Relaxed crystal structures

LaSbS3 (Pnma), relaxed in r2SCAN+rVV10:
{"group": "Pnma", "cell": {"a": 11.136, "b": 4.074, "c": 11.105}, "sites": [["La", "4c", 0.4852, 0.25, 0.1692], ["Sb", "4c", 0.6592, 0.75, 0.4578], ["S", "4c", 0.6172, 0.75, 0.0658], ["S", "4c", 0.7126, 0.25, 0.3129], ["S", "4c", 0.4513, 0.75, 0.3734]]}

YSbSe3 (Pnma), relaxed in r2SCAN+rVV10:
{"group": "Pnma", "cell": {"a": 11.4, "b": 4.098, "c": 11.162}, "sites": [["Y", "4c", 0.4887, 0.25, 0.1666], ["Sb", "4c", 0.6645, 0.75, 0.4538], ["Se", "4c", 0.6181, 0.75, 0.0625], ["Se", "4c", 0.7209, 0.25, 0.2997], ["Se", "4c", 0.4511, 0.75, 0.3618]]}
